Relaxed surfaces of TiCuGe (Pnma)

Miller indices refer to the conventional cell with roughly a = 6.3 Å, b = 3.8 Å, c = 7.2 Å. A slab's termination, or an adsorbate's site, needn't be the most stable one. Unless it was free, the lattice is the bulk crystal's, which may come from another functional.

A (210) slab (16 Cu, 16 Ge and 16 Ti atoms), relaxed in RPBE:
48
Lattice="7.396 0 0 0 9.9935 0 0 0 23.3957" pbc="T T F"
Ge 6.477 2.312 7.291
Ge 4.617 7.309 7.291
Ti 5.155 4.71 7.723
Ti 5.939 9.707 7.723
Cu 4.111 1.809 7.919
Cu 6.983 6.806 7.919
Cu 0.409 4.26 8.101
Cu 3.289 9.257 8.101
Ge 2.767 3.778 8.399
Ge 0.931 8.775 8.399
Ti 1.286 1.449 8.551
Ti 2.412 6.446 8.551
Ge 4.597 0.315 9.888
Ge 6.497 5.312 9.888
Ti 6.057 2.66 10.015
Ti 5.037 7.657 10.015
Cu 4.107 4.796 10.321
Cu 6.987 9.793 10.321
Cu 3.229 2.243 10.545
Cu 0.469 7.24 10.545
Ti 1.35 4.326 10.913
Ti 2.348 9.323 10.913
Ge 0.911 1.691 11.136
Ge 2.787 6.687 11.136
Ge 4.609 3.306 12.259
Ge 6.485 8.303 12.259
Ti 5.048 0.671 12.483
Ti 6.046 5.668 12.483
Cu 6.927 2.754 12.851
Cu 4.167 7.75 12.851
Cu 0.409 0.2 13.075
Cu 3.289 5.197 13.075
Ti 2.359 2.337 13.381
Ti 1.339 7.333 13.381
Ge 0.899 4.682 13.508
Ge 2.799 9.678 13.508
Ti 4.984 3.547 14.845
Ti 6.11 8.544 14.845
Ge 6.465 1.218 14.997
Ge 4.629 6.215 14.997
Cu 4.107 0.737 15.294
Cu 6.987 5.733 15.294
Cu 0.413 3.188 15.477
Cu 3.285 8.185 15.477
Ti 1.457 0.287 15.673
Ti 2.241 5.284 15.673
Ge 2.779 2.685 16.105
Ge 0.919 7.681 16.105
